Relaxed structures from a DFT study of one HF molecule on free-standing graphene with a six-atom hole (one ring) whose 6 rim atoms are replaced by O

They can include metastable forms, forms that only their symmetry keeps from distorting, and reference structures, such as a clean host or a free molecule. Many lattices were held, and may come from another functional. Learned potentials proposed many of the starting structures, and made any amorphous part.

A sheet (60 C, 1 F, 1 H and 6 O atoms), relaxed in r2SCAN+rVV10:
68
Lattice="14.7365 0 0 -7.3683 12.7622 0 0 0 14" pbc="T T F"
C 3.624 0.772 0.042
C 6.099 0.782 0.041
C 8.582 0.782 0.04
C 11.064 0.779 0.037
O 2.413 1.484 0.047
C 4.862 1.478 0.043
C 7.34 1.496 0.041
C 9.819 1.478 0.04
O 12.263 1.488 0.031
O -0.026 2.9 0.031
C 2.401 2.889 0.043
C 4.872 2.904 0.044
C 7.34 2.904 0.043
C 9.808 2.905 0.041
C 12.276 2.879 0.039
C -1.243 3.584 0.04
C 1.184 3.588 0.039
C 3.632 3.608 0.043
C 6.099 3.613 0.043
C 8.581 3.613 0.043
C 11.049 3.608 0.042
C -1.258 5.011 0.042
C 1.201 5.014 0.04
C 3.648 5.028 0.041
C 6.106 5.042 0.042
C 8.574 5.042 0.043
C 11.032 5.027 0.044
C -2.479 5.735 0.044
C -0.029 5.735 0.041
C 2.423 5.736 0.041
C 4.887 5.746 0.041
C 9.794 5.746 0.044
C 7.34 5.762 0.042
C -2.482 7.167 0.044
C -0.028 7.152 0.041
C 2.426 7.168 0.04
C 4.889 7.178 0.04
C 7.34 7.178 0.041
C 9.791 7.178 0.044
C -3.72 7.885 0.044
C -1.262 7.871 0.042
C 1.206 7.871 0.04
C 3.665 7.885 0.039
C 6.11 7.902 0.039
C 8.57 7.901 0.042
C -3.737 9.304 0.042
C -1.268 9.299 0.041
C 1.213 9.3 0.039
C 3.681 9.305 0.037
C 6.127 9.329 0.036
C 8.552 9.329 0.039
C -4.965 10.031 0.04
C -2.495 10.007 0.04
C -0.028 10.008 0.04
C 2.44 10.008 0.038
C 4.908 10.033 0.035
O 7.341 10.013 0.031
O -4.949 11.427 0.031
C -2.504 11.432 0.04
C -0.027 11.416 0.04
C 2.451 11.435 0.038
O 4.894 11.425 0.03
C -3.748 12.13 0.038
C -1.269 12.129 0.041
C 1.214 12.13 0.04
C 3.696 12.133 0.036
H 1.112 0.732 1.185
F 0.738 0.52 2.019

A sheet (60 C, 1 F, 1 H and 6 O atoms), relaxed in r2SCAN+rVV10:
68
Lattice="14.7365 0 0 -7.3683 12.7622 0 0 0 14" pbc="T T F"
O -4.927 11.342 6.049
C 3.64 0.699 6.061
C 6.122 0.702 6.067
C 8.605 0.702 6.068
C 11.088 0.699 6.064
O 2.442 1.406 6.053
C 4.885 1.397 6.065
C 7.364 1.415 6.068
C 9.843 1.397 6.066
O 12.286 1.406 6.056
O -0.004 2.818 6.054
C 2.427 2.799 6.06
C 4.896 2.824 6.066
C 7.364 2.824 6.068
C 9.831 2.824 6.066
C 12.3 2.799 6.062
C -1.217 3.502 6.061
C 1.208 3.502 6.06
C 3.655 3.527 6.064
C 6.123 3.532 6.067
C 8.604 3.532 6.068
C 11.073 3.527 6.065
C -1.234 4.929 6.063
C 1.225 4.929 6.063
C 3.671 4.947 6.066
C 11.056 4.947 6.066
C 6.13 4.961 6.068
C 8.598 4.961 6.068
C -2.455 5.654 6.065
C -0.004 5.653 6.063
C 2.446 5.654 6.066
C 4.91 5.665 6.068
C 7.364 5.681 6.069
C 9.817 5.665 6.067
C -2.457 7.085 6.065
C -0.004 7.07 6.064
C 2.449 7.085 6.066
C 4.913 7.097 6.068
C 7.364 7.098 6.07
C 9.815 7.097 6.066
C -3.696 7.804 6.065
C -1.238 7.79 6.064
C 1.23 7.79 6.065
C 3.687 7.804 6.067
C 6.134 7.821 6.07
C 8.594 7.821 6.069
C -3.71 9.222 6.063
C -1.244 9.219 6.064
C 1.235 9.219 6.066
C 3.701 9.223 6.066
C 6.142 9.246 6.07
C 8.586 9.246 6.068
C -2.471 9.927 6.063
C -0.004 9.928 6.066
C 2.462 9.927 6.066
O 7.364 9.939 6.074
C -4.936 9.951 6.061
C 4.928 9.951 6.065
C -0.004 11.336 6.067
O 4.918 11.343 6.057
C -2.483 11.354 6.064
C 2.475 11.354 6.067
C -1.246 12.049 6.067
C 1.237 12.049 6.068
C -3.727 12.054 6.061
C 3.718 12.054 6.065
H 7.386 11.513 7.147
F 7.407 11.994 7.951

A sheet (60 C, 1 F, 1 H and 6 O atoms), relaxed in r2SCAN+rVV10:
68
Lattice="14.7365 0 0 -7.3683 12.7622 0 0 0 14" pbc="T T F"
F 7.368 11.853 5.993
H 7.366 11.413 6.822
C 3.64 0.702 7.993
C 6.122 0.706 7.991
C 8.605 0.706 7.992
C 11.088 0.702 7.997
O 2.441 1.409 7.998
C 4.885 1.401 7.992
C 7.364 1.419 7.992
C 9.843 1.401 7.994
O 12.286 1.41 8.003
O -0.005 2.822 8.002
C 2.427 2.801 7.995
C 4.896 2.827 7.993
C 7.364 2.827 7.992
C 9.831 2.828 7.994
C 12.3 2.802 7.998
C -1.217 3.506 7.998
C 1.208 3.506 7.997
C 3.654 3.53 7.994
C 6.123 3.536 7.993
C 8.604 3.536 7.993
C 11.073 3.531 7.995
C -1.234 4.933 7.996
C 1.225 4.933 7.997
C 3.671 4.95 7.995
C 6.13 4.965 7.993
C 8.598 4.965 7.993
C 11.056 4.95 7.995
C -2.455 5.657 7.995
C -0.004 5.656 7.997
C 2.446 5.657 7.996
C 4.91 5.668 7.995
C 7.364 5.685 7.993
C 9.817 5.669 7.994
C -2.458 7.089 7.995
C -0.005 7.073 7.996
C 2.448 7.089 7.997
C 4.912 7.1 7.996
C 7.364 7.102 7.992
C 9.815 7.1 7.993
C -3.696 7.807 7.993
C -1.238 7.793 7.995
C 1.229 7.793 7.997
C 3.687 7.807 7.998
C 6.134 7.824 7.994
C 8.594 7.824 7.992
C -3.71 9.226 7.993
C -1.244 9.222 7.994
C 1.235 9.222 7.997
C 3.7 9.226 7.999
C 6.141 9.249 7.993
C 8.586 9.249 7.99
C -2.471 9.931 7.993
C -0.004 9.931 7.995
C 2.462 9.931 7.998
O 7.364 9.942 7.982
C -4.937 9.955 7.993
C 4.927 9.954 7.999
O -4.927 11.346 7.998
C -0.004 11.339 7.993
O 4.918 11.346 8.007
C -2.483 11.358 7.991
C 2.475 11.358 7.996
C -3.727 12.057 7.992
C -1.246 12.053 7.991
C 1.237 12.053 7.993
C 3.718 12.057 7.998
